Relaxed structures from a DFT study of Rh on Mo's site in free-standing monolayer 2H-MoSe2

They can include metastable forms and reference structures, such as a clean host or a free molecule. Learned potentials proposed many of the starting structures, and made any amorphous part.

A slab (Mo35RhSe72, charge -2, net moment 1 μB), relaxed in HSE06:
108
Lattice="19.6876 0 0 -9.8438 17.05 0 0 0 19" pbc="T T F"
Se 8.004 16.011 7.631
Se 3.247 13.239 7.848
Se 6.517 13.225 7.805
Se 4.838 16.08 7.789
Se 6.54 1.889 7.929
Se 9.826 1.893 7.888
Se 13.107 1.895 7.86
Se 16.416 1.942 7.857
Se 1.63 4.726 7.933
Se 4.904 4.715 7.929
Se 8.189 4.731 7.899
Se 11.478 4.741 7.878
Se -1.631 4.787 7.882
Se 14.769 4.757 7.879
Se -3.278 7.596 7.883
Se 0.003 7.58 7.906
Se 3.274 7.568 7.9
Se 6.554 7.568 7.889
Se 9.841 7.579 7.879
Se 13.125 7.586 7.877
Se -4.907 10.421 7.883
Se -1.636 10.418 7.886
Se 1.631 10.409 7.88
Se 4.906 10.403 7.866
Se 8.202 10.42 7.863
Se 11.496 10.426 7.878
Se -6.51 13.254 7.905
Se -3.265 13.256 7.903
Se -0.009 13.251 7.879
Se 9.897 13.283 7.859
Se -4.895 16.092 7.934
Se -1.641 16.096 7.899
Se 1.61 16.092 7.861
Se 3.246 1.864 8.011
Se -8.174 16.084 8.037
Se -0.052 1.821 8.088
Mo 8.166 14.192 9.395
Mo 6.468 17.031 9.398
Mo 11.476 2.841 9.521
Mo 14.743 2.846 9.505
Mo -3.278 5.719 9.538
Mo 9.841 5.687 9.531
Mo 13.121 5.693 9.524
Mo -4.921 8.532 9.531
Mo -1.642 8.539 9.543
Mo 1.642 8.536 9.546
Mo 4.918 8.529 9.536
Mo 8.201 8.53 9.523
Mo 11.483 8.531 9.525
Mo -6.539 11.353 9.539
Mo -3.267 11.358 9.543
Mo 0.002 11.364 9.535
Mo 3.272 11.361 9.517
Mo 6.544 11.36 9.502
Mo 9.84 11.375 9.509
Mo -1.624 14.198 9.548
Mo 1.632 14.2 9.517
Mo 4.894 14.197 9.466
Mo 0.002 17.042 9.535
Mo 3.249 17.031 9.499
Mo 4.924 2.839 9.599
Mo 8.201 2.839 9.552
Mo 1.613 2.914 9.642
Mo -1.717 2.971 9.577
Mo -0.003 5.709 9.573
Mo 3.275 5.699 9.572
Mo 6.558 5.686 9.552
Mo -8.135 14.139 9.581
Mo -4.876 14.19 9.577
Mo -3.249 17.036 9.575
Mo -6.468 16.975 9.653
Rh 0.581 0.248 9.829
Se 8.365 16.229 10.855
Se 16.37 1.841 11.13
Se 6.568 13.298 11.109
Se 9.791 13.298 11.135
Se 4.925 16.089 11.122
Se 6.584 1.891 11.222
Se 9.857 1.892 11.184
Se 13.121 1.881 11.154
Se 8.21 4.743 11.192
Se 11.487 4.736 11.172
Se 14.759 4.731 11.165
Se -1.671 4.813 11.246
Se 4.925 4.753 11.219
Se -3.291 7.599 11.19
Se -0.002 7.609 11.203
Se 3.287 7.605 11.202
Se 6.567 7.594 11.184
Se 9.842 7.587 11.174
Se 13.119 7.581 11.175
Se -4.911 10.406 11.19
Se -1.629 10.421 11.194
Se 1.648 10.433 11.186
Se 4.922 10.437 11.171
Se 8.195 10.438 11.158
Se 11.47 10.429 11.17
Se -6.508 13.203 11.225
Se -3.24 13.234 11.21
Se 0.021 13.254 11.187
Se 3.29 13.265 11.152
Se -1.599 16.089 11.206
Se 1.65 16.091 11.172
Se 3.289 1.895 11.255
Se -0.05 2.038 11.308
Se 1.642 4.806 11.256
Se -4.815 16.059 11.267
Se -8.007 15.964 11.369

A slab (Mo35RhSe72, charge -2, net moment 1 μB), relaxed in HSE06:
108
Lattice="19.6876 0 0 -9.8438 17.05 0 0 0 19" pbc="T T F"
Se -1.636 4.759 7.826
Se 1.636 4.759 7.826
Se -3.278 7.585 7.849
Se 3.279 7.586 7.849
Se -4.911 10.415 7.849
Se -1.635 10.415 7.847
Se 1.635 10.415 7.847
Se 4.911 10.416 7.849
Se -6.525 13.246 7.84
Se 0 13.249 7.846
Se 6.525 13.247 7.84
Se -4.846 16.073 7.816
Se -1.62 16.091 7.846
Se 1.62 16.092 7.846
Se 4.846 16.074 7.816
Se 3.295 1.902 7.863
Se 6.572 1.891 7.856
Se 9.844 1.895 7.851
Se 13.116 1.891 7.856
Se 16.392 1.902 7.863
Se 4.92 4.749 7.856
Se 8.203 4.741 7.854
Se 11.485 4.741 7.854
Se 14.768 4.749 7.856
Se 0 7.581 7.856
Se 6.563 7.586 7.852
Se 9.844 7.587 7.854
Se 13.125 7.586 7.852
Se 8.202 10.434 7.855
Se 11.486 10.434 7.854
Se -3.259 13.246 7.85
Se 3.26 13.246 7.85
Se 9.843 13.293 7.87
Se -8.097 16.102 7.864
Se 8.098 16.102 7.864
Se 0 1.777 7.97
Mo 8.21 2.843 9.5
Mo 11.478 2.843 9.5
Mo -1.682 2.924 9.503
Mo 1.682 2.925 9.503
Mo 4.94 2.856 9.501
Mo 14.748 2.856 9.501
Mo -3.269 5.705 9.501
Mo 0 5.689 9.502
Mo 3.269 5.705 9.501
Mo 6.564 5.696 9.501
Mo 9.844 5.69 9.5
Mo 13.124 5.696 9.501
Mo -4.918 8.529 9.501
Mo -1.641 8.532 9.501
Mo 1.641 8.532 9.501
Mo 4.918 8.529 9.5
Mo 8.202 8.536 9.5
Mo 11.486 8.536 9.5
Mo -6.542 11.363 9.5
Mo -3.268 11.356 9.5
Mo 0 11.36 9.501
Mo 3.268 11.356 9.5
Mo 6.542 11.363 9.5
Mo 9.844 11.382 9.5
Mo -8.123 14.196 9.499
Mo -4.887 14.195 9.5
Mo -1.624 14.198 9.5
Mo 1.625 14.198 9.5
Mo 4.887 14.196 9.5
Mo 8.123 14.198 9.499
Rh 9.844 16.521 9.496
Mo -6.394 17.042 9.5
Mo -3.246 17.028 9.5
Mo 0 17.044 9.5
Mo 3.246 17.027 9.5
Mo 6.394 17.042 9.5
Se 0 1.783 11.04
Se 3.297 1.901 11.14
Se 6.572 1.891 11.145
Se 9.844 1.894 11.15
Se 13.115 1.891 11.145
Se 16.391 1.901 11.139
Se 4.92 4.749 11.146
Se 8.203 4.741 11.147
Se 11.485 4.741 11.147
Se 14.768 4.749 11.146
Se 0 7.582 11.147
Se 6.563 7.587 11.149
Se 9.844 7.587 11.147
Se 13.125 7.586 11.149
Se 8.202 10.435 11.145
Se 11.485 10.435 11.146
Se 9.843 13.294 11.129
Se -8.1 16.103 11.132
Se 8.101 16.105 11.132
Se -1.637 4.761 11.178
Se 1.637 4.761 11.178
Se -3.279 7.586 11.153
Se 3.279 7.586 11.153
Se -4.911 10.416 11.152
Se -1.635 10.415 11.155
Se 1.635 10.415 11.155
Se 4.911 10.416 11.152
Se -6.526 13.247 11.16
Se -3.26 13.246 11.15
Se 0 13.249 11.155
Se 3.26 13.246 11.15
Se 6.526 13.248 11.159
Se -4.846 16.073 11.184
Se -1.62 16.091 11.155
Se 1.62 16.092 11.155
Se 4.846 16.074 11.184

A slab (Mo35RhSe72, charge -2, net moment 3 μB), relaxed in HSE06:
108
Lattice="19.6876 0 0 -9.8438 17.05 0 0 0 19" pbc="T T F"
Se 7.974 15.974 7.616
Se 6.497 13.206 7.805
Se 4.793 16.044 7.766
Se 6.548 1.893 7.943
Se 9.836 1.893 7.9
Se 13.131 1.89 7.872
Se 16.488 1.904 7.907
Se 4.91 4.72 7.945
Se 8.198 4.731 7.912
Se 11.491 4.735 7.893
Se 14.788 4.743 7.89
Se -1.618 4.816 7.883
Se -3.279 7.598 7.902
Se 0.004 7.593 7.921
Se 3.274 7.571 7.914
Se 6.558 7.567 7.903
Se 9.847 7.575 7.891
Se 13.13 7.58 7.89
Se -4.914 10.426 7.897
Se -1.645 10.423 7.9
Se 1.621 10.409 7.892
Se 4.898 10.395 7.876
Se 8.201 10.417 7.875
Se 11.495 10.424 7.889
Se 3.227 13.224 7.855
Se -6.522 13.264 7.922
Se -3.276 13.262 7.916
Se -0.023 13.252 7.891
Se 9.897 13.285 7.87
Se -1.649 16.1 7.912
Se 1.6 16.09 7.875
Se 3.258 1.877 8.02
Se 1.636 4.736 7.955
Se -8.189 16.099 8.042
Se -4.906 16.103 7.952
Se -0.035 1.838 8.104
Mo 8.14 14.164 9.402
Mo 6.415 16.927 9.397
Mo 11.493 2.833 9.533
Mo 14.769 2.837 9.515
Mo 9.851 5.684 9.544
Mo 13.137 5.685 9.537
Mo -4.925 8.536 9.545
Mo 4.918 8.527 9.549
Mo 8.206 8.528 9.535
Mo 11.487 8.527 9.537
Mo 6.535 11.35 9.511
Mo -0.007 11.367 9.549
Mo 3.262 11.354 9.528
Mo 9.839 11.374 9.519
Mo 1.62 14.194 9.527
Mo 4.87 14.182 9.471
Mo -0.003 17.044 9.548
Mo 3.252 17.022 9.507
Mo 4.933 2.843 9.613
Mo 8.213 2.841 9.566
Mo -1.641 3.036 9.604
Mo -3.274 5.716 9.556
Mo -0.003 5.73 9.593
Mo 3.281 5.708 9.588
Mo 6.567 5.686 9.566
Mo -1.643 8.546 9.559
Mo 1.641 8.542 9.562
Mo -6.547 11.359 9.552
Mo -3.275 11.364 9.558
Mo -8.145 14.163 9.592
Mo -4.886 14.198 9.59
Mo -1.633 14.202 9.561
Mo -3.253 17.041 9.589
Mo 1.641 2.919 9.662
Mo -6.482 16.997 9.666
Rh 0.54 0.235 9.845
Se 8.343 16.206 10.85
Se 16.428 1.797 11.1
Se 6.547 13.283 11.121
Se 9.785 13.299 11.142
Se 6.593 1.895 11.236
Se 9.868 1.891 11.197
Se 13.147 1.872 11.163
Se 8.22 4.743 11.205
Se 11.5 4.729 11.182
Se 14.773 4.714 11.179
Se 4.933 4.758 11.234
Se -3.295 7.604 11.203
Se 0 7.626 11.223
Se 3.289 7.61 11.218
Se 6.572 7.594 11.197
Se 9.847 7.584 11.186
Se 13.123 7.576 11.188
Se -4.92 10.412 11.204
Se -1.638 10.428 11.21
Se 1.64 10.436 11.201
Se 4.916 10.432 11.183
Se 8.194 10.437 11.167
Se 11.468 10.427 11.181
Se -6.522 13.213 11.233
Se -3.251 13.241 11.223
Se 0.01 13.256 11.201
Se 3.274 13.253 11.163
Se -1.606 16.092 11.22
Se 1.644 16.089 11.18
Se 4.898 16.054 11.156
Se 3.305 1.903 11.277
Se -0.024 2.045 11.325
Se 1.65 4.819 11.271
Se -1.661 4.852 11.288
Se -4.828 16.069 11.277
Se -8.024 15.978 11.384

A slab (Mo35RhSe72, charge -2, net moment 1 μB), relaxed in HSE06:
108
Lattice="19.6876 0 0 -9.8438 17.05 0 0 0 19" pbc="T T F"
Se 7.989 15.965 7.635
Se 6.506 13.2 7.823
Se 4.804 16.049 7.779
Se 9.834 1.891 7.907
Se 13.133 1.891 7.879
Se 16.491 1.904 7.92
Se 8.195 4.726 7.92
Se 11.491 4.731 7.901
Se 14.79 4.741 7.901
Se -1.619 4.827 7.896
Se -3.277 7.601 7.91
Se 0.006 7.599 7.931
Se 3.275 7.574 7.926
Se 6.556 7.562 7.913
Se 9.846 7.567 7.898
Se 13.133 7.574 7.897
Se -4.91 10.422 7.901
Se -1.642 10.425 7.907
Se 1.625 10.412 7.902
Se 4.901 10.395 7.885
Se 8.199 10.404 7.88
Se 11.5 10.411 7.893
Se 3.232 13.225 7.862
Se -6.522 13.256 7.916
Se -3.277 13.262 7.922
Se -0.02 13.253 7.898
Se 9.895 13.253 7.853
Se -1.652 16.099 7.918
Se 1.603 16.091 7.882
Se 3.245 1.875 8.032
Se 6.541 1.891 7.951
Se 1.636 4.749 7.968
Se 4.906 4.718 7.955
Se -4.913 16.1 7.952
Se -0.035 1.882 8.106
Se -8.217 16.098 8.066
Mo 8.181 14.163 9.394
Mo 6.44 16.924 9.411
Mo 11.492 2.83 9.541
Mo 14.769 2.833 9.526
Mo 13.137 5.681 9.546
Mo 8.206 8.519 9.543
Mo 11.488 8.518 9.543
Mo 6.539 11.345 9.519
Mo 3.268 11.356 9.538
Mo 9.841 11.361 9.52
Mo 1.625 14.195 9.534
Mo 4.875 14.185 9.478
Mo 3.255 17.025 9.513
Mo 4.927 2.841 9.622
Mo 8.209 2.836 9.573
Mo -1.648 3.049 9.62
Mo -3.275 5.723 9.567
Mo -0.002 5.74 9.606
Mo 3.284 5.711 9.6
Mo 6.564 5.681 9.576
Mo 9.85 5.678 9.552
Mo -4.924 8.536 9.552
Mo 1.643 8.547 9.573
Mo 4.92 8.529 9.56
Mo -1.642 8.551 9.569
Mo -6.543 11.354 9.554
Mo -3.275 11.363 9.563
Mo -0.005 11.37 9.557
Mo -8.158 14.128 9.588
Mo -4.893 14.196 9.591
Mo -1.633 14.202 9.566
Mo -3.259 17.037 9.593
Mo -0.004 17.042 9.554
Mo 1.629 2.932 9.674
Mo -6.491 16.983 9.667
Rh 0.549 0.29 9.847
Se 8.344 16.204 10.862
Se 16.43 1.796 11.114
Se 6.569 13.29 11.111
Se 9.784 13.279 11.147
Se 6.587 1.89 11.242
Se 9.866 1.888 11.204
Se 13.146 1.871 11.173
Se 8.219 4.737 11.214
Se 11.499 4.725 11.19
Se 14.773 4.713 11.189
Se 4.932 4.753 11.245
Se -3.296 7.61 11.213
Se 0.001 7.636 11.235
Se 3.291 7.615 11.23
Se 6.572 7.59 11.207
Se 9.848 7.578 11.194
Se 13.124 7.572 11.196
Se -4.919 10.412 11.209
Se -1.638 10.434 11.218
Se 1.643 10.442 11.21
Se 4.921 10.435 11.194
Se 8.197 10.428 11.174
Se 11.471 10.42 11.183
Se -6.526 13.208 11.238
Se -3.256 13.243 11.226
Se 0.011 13.259 11.207
Se 3.281 13.256 11.172
Se -1.61 16.091 11.225
Se 1.646 16.09 11.185
Se 4.901 16.058 11.159
Se 3.295 1.895 11.282
Se 1.651 4.829 11.285
Se -1.664 4.866 11.301
Se -4.838 16.064 11.281
Se -0.03 2.08 11.352
Se -8.05 15.974 11.365

A slab (Mo35RhSe72, charge +2, net moment 1 μB), relaxed in HSE06:
108
Lattice="19.6876 0 0 -9.8438 17.05 0 0 0 19" pbc="T T F"
Se 3.331 1.923 7.839
Se 6.589 1.903 7.846
Se 9.853 1.899 7.845
Se 13.122 1.894 7.844
Se 16.407 1.883 7.848
Se -1.63 4.721 7.842
Se 8.216 4.744 7.846
Se 11.49 4.739 7.846
Se 14.767 4.729 7.849
Se 1.649 4.751 7.826
Se 4.943 4.755 7.847
Se 3.284 7.577 7.848
Se 6.571 7.583 7.846
Se 9.849 7.581 7.847
Se 13.124 7.577 7.845
Se -1.651 10.413 7.848
Se 1.63 10.41 7.848
Se 4.912 10.409 7.848
Se 8.202 10.417 7.846
Se 11.479 10.424 7.85
Se 3.257 13.247 7.845
Se 6.524 13.233 7.843
Se -6.571 13.278 7.842
Se -0.013 13.256 7.847
Se 9.834 13.266 7.849
Se -4.905 16.103 7.825
Se -1.641 16.105 7.847
Se 1.627 16.099 7.847
Se 4.878 16.083 7.842
Se 8.117 16.052 7.842
Se 0.04 1.832 7.918
Se -3.285 7.567 7.85
Se -0.004 7.568 7.852
Se -4.933 10.421 7.85
Se -3.291 13.262 7.852
Se -8.237 16.168 7.918
Mo 3.362 0.042 9.5
Mo 6.565 0.004 9.499
Mo 9.841 0.005 9.499
Mo 13.11 0 9.499
Mo -1.635 2.835 9.5
Mo 8.22 2.849 9.499
Mo 11.491 2.843 9.499
Mo 14.766 2.83 9.499
Mo 1.717 2.89 9.5
Mo 4.956 2.861 9.5
Mo 0.007 5.662 9.5
Mo 3.286 5.683 9.5
Mo 6.577 5.694 9.5
Mo 9.853 5.688 9.5
Mo 13.129 5.683 9.499
Mo 16.414 5.664 9.5
Mo -1.648 8.517 9.5
Mo 1.64 8.516 9.5
Mo 4.925 8.52 9.501
Mo 8.208 8.529 9.5
Mo 11.486 8.528 9.5
Mo 14.759 8.521 9.5
Mo -3.292 11.364 9.5
Mo -0.011 11.36 9.5
Mo 3.27 11.357 9.5
Mo 6.556 11.354 9.501
Mo 9.834 11.373 9.501
Mo 13.112 11.383 9.5
Mo -8.206 14.216 9.501
Mo -4.937 14.224 9.5
Mo -1.648 14.212 9.499
Mo 1.627 14.203 9.5
Mo 4.894 14.192 9.5
Mo 8.155 14.191 9.501
Rh 9.668 16.948 9.5
Mo 6.524 17.016 9.5
Se 0.04 1.832 11.083
Se -3.286 7.567 11.149
Se -0.004 7.569 11.148
Se -4.933 10.421 11.15
Se -3.291 13.262 11.147
Se -8.237 16.168 11.083
Se 3.332 1.923 11.161
Se 6.589 1.903 11.153
Se 9.853 1.898 11.153
Se 13.122 1.894 11.154
Se 16.406 1.883 11.152
Se -1.63 4.721 11.158
Se 8.217 4.743 11.153
Se 11.49 4.738 11.152
Se 14.766 4.729 11.15
Se 1.649 4.751 11.175
Se 4.943 4.755 11.153
Se 3.284 7.576 11.153
Se 6.571 7.583 11.155
Se 9.849 7.58 11.153
Se 13.124 7.577 11.154
Se -1.651 10.413 11.152
Se 1.629 10.41 11.152
Se 4.912 10.409 11.153
Se 8.202 10.417 11.156
Se 11.479 10.423 11.151
Se 3.256 13.247 11.155
Se 6.523 13.233 11.159
Se -6.57 13.278 11.158
Se -0.014 13.256 11.152
Se 9.834 13.266 11.153
Se -4.904 16.103 11.174
Se -1.64 16.106 11.152
Se 1.626 16.1 11.152
Se 4.878 16.083 11.158
Se 8.116 16.053 11.159

A slab (Mo35RhSe72, charge +1), relaxed in HSE06:
108
Lattice="19.6876 0 0 -9.8438 17.05 0 0 0 19" pbc="T T F"
Se 3.372 1.949 7.823
Se 6.605 1.906 7.849
Se 9.86 1.901 7.849
Se 13.127 1.893 7.849
Se -1.619 4.703 7.845
Se 1.659 4.734 7.828
Se 8.224 4.75 7.847
Se 4.951 4.77 7.848
Se 3.282 7.579 7.844
Se 6.573 7.592 7.845
Se 9.855 7.588 7.848
Se 13.13 7.58 7.848
Se 1.623 10.41 7.849
Se 4.904 10.407 7.846
Se 8.202 10.424 7.844
Se 3.244 13.244 7.845
Se 6.506 13.222 7.842
Se -6.581 13.299 7.843
Se 8.063 16.024 7.82
Se -4.916 16.123 7.829
Se -1.642 16.108 7.847
Se 4.859 16.077 7.845
Se 0.07 1.783 7.944
Se 16.415 1.874 7.856
Se 11.498 4.741 7.851
Se 14.775 4.725 7.854
Se -3.28 7.563 7.855
Se -0.001 7.56 7.856
Se -4.933 10.429 7.854
Se -1.653 10.414 7.85
Se 11.481 10.434 7.85
Se -3.299 13.273 7.857
Se -0.02 13.258 7.851
Se 9.83 13.281 7.851
Se 1.619 16.099 7.85
Se -8.267 16.223 7.944
Mo 6.571 0.003 9.5
Mo 9.839 0.004 9.503
Mo 13.1 -0.001 9.504
Mo 3.371 0.111 9.498
Mo -1.618 2.82 9.501
Mo 11.499 2.845 9.503
Mo 14.772 2.825 9.504
Mo 1.781 2.868 9.498
Mo 4.976 2.876 9.498
Mo 8.232 2.856 9.5
Mo -3.264 5.657 9.502
Mo 0.01 5.651 9.5
Mo 3.286 5.694 9.498
Mo 6.588 5.706 9.498
Mo 9.859 5.694 9.5
Mo 13.136 5.686 9.502
Mo -1.645 8.517 9.501
Mo 1.641 8.517 9.499
Mo 4.921 8.523 9.498
Mo 8.211 8.538 9.497
Mo 11.492 8.536 9.499
Mo 14.763 8.524 9.501
Mo 6.547 11.348 9.498
Mo -6.577 11.397 9.499
Mo -3.292 11.371 9.501
Mo -0.016 11.361 9.502
Mo 3.263 11.357 9.5
Mo 9.833 11.381 9.498
Mo -8.212 14.241 9.498
Mo -4.947 14.237 9.5
Mo -1.651 14.218 9.502
Mo 1.62 14.203 9.503
Mo 4.878 14.184 9.501
Mo 8.131 14.186 9.499
Rh 9.571 16.894 9.499
Mo 6.507 17 9.502
Se 0.073 1.782 11.054
Se 6.603 1.907 11.149
Se 16.417 1.874 11.149
Se 4.951 4.771 11.147
Se -3.28 7.564 11.148
Se 0 7.56 11.144
Se 9.853 7.589 11.15
Se -4.935 10.43 11.147
Se 11.48 10.435 11.147
Se -3.3 13.273 11.145
Se 9.831 13.28 11.146
Se -8.267 16.223 11.052
Se 3.373 1.95 11.174
Se 9.858 1.902 11.155
Se 13.127 1.894 11.158
Se -1.618 4.703 11.158
Se 1.66 4.734 11.17
Se 11.496 4.743 11.153
Se 14.775 4.726 11.151
Se 8.222 4.751 11.152
Se 3.283 7.578 11.152
Se 6.574 7.592 11.151
Se 13.129 7.582 11.154
Se -1.654 10.414 11.152
Se 1.624 10.409 11.152
Se 4.905 10.406 11.152
Se 8.202 10.424 11.152
Se 3.245 13.242 11.158
Se 6.508 13.221 11.157
Se -6.582 13.299 11.155
Se -0.021 13.257 11.153
Se 8.066 16.022 11.18
Se -4.917 16.123 11.17
Se -1.644 16.108 11.156
Se 1.618 16.099 11.156
Se 4.86 16.076 11.16

A slab (Mo35RhSe72, charge +1), relaxed in HSE06:
108
Lattice="19.6876 0 0 -9.8438 17.05 0 0 0 19" pbc="T T F"
Se 6.558 1.892 7.841
Se 9.825 1.898 7.84
Se 13.08 1.905 7.844
Se 16.311 1.948 7.822
Se -1.661 4.732 7.825
Se 1.617 4.7 7.842
Se 4.911 4.724 7.849
Se 8.188 4.741 7.844
Se 11.46 4.75 7.84
Se 14.733 4.769 7.843
Se -3.283 7.576 7.839
Se 6.557 7.581 7.845
Se 9.831 7.589 7.844
Se 13.111 7.592 7.84
Se -4.906 10.406 7.84
Se -1.623 10.406 7.842
Se 1.656 10.411 7.846
Se 11.484 10.426 7.842
Se -6.509 13.223 7.839
Se -3.246 13.241 7.838
Se 0.021 13.253 7.844
Se 6.582 13.299 7.845
Se -8.068 16.025 7.821
Se -4.861 16.075 7.838
Se -1.62 16.095 7.841
Se 1.642 16.104 7.841
Se 4.916 16.122 7.828
Se -0.074 1.78 7.944
Se 3.269 1.873 7.851
Se 0.002 7.557 7.851
Se 3.281 7.561 7.852
Se 4.936 10.429 7.853
Se 8.207 10.436 7.851
Se 3.301 13.27 7.854
Se 9.855 13.283 7.854
Se 8.265 16.224 7.946
Mo 9.847 0.002 9.494
Mo 13.114 0.002 9.496
Mo 16.313 0.112 9.499
Mo 1.615 2.817 9.499
Mo 4.914 2.824 9.497
Mo 8.187 2.843 9.494
Mo 11.451 2.855 9.493
Mo 14.706 2.876 9.494
Mo 17.903 2.867 9.497
Mo -0.013 5.649 9.497
Mo 3.263 5.654 9.498
Mo 6.549 5.684 9.497
Mo 9.826 5.694 9.494
Mo 13.097 5.706 9.492
Mo 16.399 5.692 9.494
Mo -1.641 8.513 9.494
Mo 1.645 8.514 9.497
Mo 4.925 8.523 9.499
Mo 8.195 8.536 9.498
Mo 11.475 8.538 9.494
Mo 14.766 8.521 9.492
Mo -6.547 11.348 9.495
Mo -3.263 11.353 9.493
Mo 0.016 11.357 9.495
Mo 3.293 11.368 9.499
Mo 6.578 11.397 9.501
Mo 9.855 11.383 9.499
Mo -8.131 14.187 9.499
Mo -4.878 14.183 9.495
Mo -1.62 14.199 9.494
Mo 1.651 14.214 9.496
Mo 4.945 14.236 9.5
Mo 8.211 14.243 9.502
Rh -9.573 16.895 9.502
Mo -6.507 16.999 9.498
Mo -3.257 17.046 9.495
Se -0.075 1.784 11.056
Se 3.271 1.873 11.145
Se 6.56 1.891 11.149
Se 9.826 1.899 11.146
Se 13.079 1.907 11.144
Se 4.912 4.723 11.146
Se 8.19 4.74 11.146
Se 11.462 4.75 11.145
Se 14.732 4.771 11.143
Se -3.284 7.577 11.147
Se -0.001 7.558 11.14
Se 3.279 7.561 11.145
Se 9.834 7.587 11.146
Se 13.113 7.591 11.146
Se -4.904 10.405 11.146
Se -1.624 10.406 11.145
Se 1.653 10.411 11.148
Se 4.935 10.428 11.146
Se 8.209 10.434 11.148
Se 11.487 10.423 11.15
Se -3.245 13.24 11.15
Se 0.019 13.253 11.146
Se 3.298 13.271 11.143
Se 9.857 13.281 11.146
Se -1.619 16.095 11.147
Se 1.64 16.106 11.149
Se 8.263 16.225 11.057
Se 16.309 1.952 11.172
Se -1.664 4.734 11.167
Se 1.616 4.701 11.154
Se 6.559 7.579 11.151
Se -6.506 13.221 11.154
Se 6.58 13.299 11.157
Se -8.064 16.024 11.179
Se -4.858 16.074 11.153
Se 4.912 16.124 11.169

A slab (Mo35RhSe72, net moment 1 μB), relaxed in HSE06:
108
Lattice="19.6876 0 0 -9.8438 17.05 0 0 0 19" pbc="T T F"
Se 6.56 1.892 7.849
Se 9.83 1.896 7.848
Se 16.334 1.93 7.833
Se -1.649 4.727 7.832
Se 1.623 4.733 7.825
Se 11.469 4.743 7.85
Se -3.283 7.573 7.847
Se 6.557 7.581 7.849
Se 13.115 7.586 7.849
Se -4.911 10.406 7.848
Se -1.632 10.408 7.848
Se 1.644 10.413 7.848
Se 11.482 10.423 7.848
Se -6.524 13.23 7.847
Se -3.255 13.241 7.845
Se 0.009 13.252 7.848
Se 6.556 13.277 7.838
Se -8.075 16.036 7.817
Se -4.868 16.075 7.841
Se -1.627 16.094 7.848
Se 1.632 16.1 7.846
Se 4.896 16.106 7.825
Se 3.281 1.874 7.859
Se 13.09 1.897 7.853
Se 4.912 4.734 7.853
Se 8.192 4.739 7.851
Se 14.745 4.759 7.852
Se -0.003 7.565 7.857
Se 3.278 7.573 7.852
Se 9.835 7.584 7.85
Se 4.923 10.424 7.851
Se 8.201 10.43 7.854
Se 3.283 13.263 7.855
Se 9.844 13.278 7.857
Se 8.232 16.182 7.938
Se -0.034 1.749 7.97
Mo 9.843 -0.001 9.5
Mo 16.291 0.076 9.5
Mo 4.921 2.836 9.5
Mo 8.193 2.842 9.5
Mo 11.459 2.848 9.5
Mo 1.652 2.885 9.5
Mo 14.721 2.864 9.5
Mo 17.931 2.866 9.5
Mo -3.279 5.688 9.5
Mo -0.006 5.659 9.5
Mo 3.263 5.675 9.5
Mo 6.552 5.687 9.5
Mo 9.831 5.69 9.5
Mo 13.105 5.698 9.5
Mo -1.645 8.519 9.5
Mo 1.64 8.521 9.5
Mo 4.921 8.526 9.5
Mo 8.195 8.532 9.5
Mo 11.476 8.534 9.5
Mo 14.766 8.519 9.5
Mo -6.551 11.349 9.5
Mo -3.269 11.354 9.5
Mo 0.006 11.359 9.5
Mo 3.281 11.364 9.5
Mo 6.56 11.384 9.5
Mo 9.848 11.377 9.5
Mo -8.152 14.184 9.5
Mo -4.885 14.186 9.5
Mo -1.628 14.198 9.5
Mo 1.638 14.209 9.5
Mo 4.927 14.222 9.5
Mo 8.176 14.209 9.5
Rh -9.644 16.825 9.5
Mo -6.489 17.013 9.5
Mo -3.261 17.042 9.5
Mo 3.263 17.04 9.5
Se -0.034 1.749 11.031
Se 3.281 1.874 11.141
Se 13.09 1.897 11.148
Se 4.912 4.734 11.147
Se 8.192 4.739 11.149
Se 14.745 4.759 11.148
Se -0.003 7.565 11.143
Se 3.278 7.573 11.148
Se 9.835 7.584 11.15
Se 4.923 10.423 11.149
Se 8.201 10.43 11.146
Se 3.283 13.263 11.145
Se 9.844 13.278 11.143
Se 8.232 16.182 11.062
Se 6.56 1.893 11.151
Se 9.83 1.896 11.152
Se 16.334 1.93 11.168
Se -1.649 4.727 11.168
Se 1.623 4.733 11.175
Se 11.468 4.744 11.151
Se -3.283 7.573 11.153
Se 6.557 7.581 11.151
Se 13.115 7.586 11.151
Se -4.911 10.406 11.152
Se -1.632 10.408 11.152
Se 1.644 10.413 11.152
Se 11.482 10.423 11.152
Se -6.524 13.23 11.153
Se -3.255 13.241 11.155
Se 0.009 13.252 11.152
Se 6.556 13.277 11.162
Se -8.075 16.036 11.183
Se -4.868 16.075 11.159
Se -1.627 16.094 11.152
Se 1.632 16.1 11.154
Se 4.896 16.106 11.175
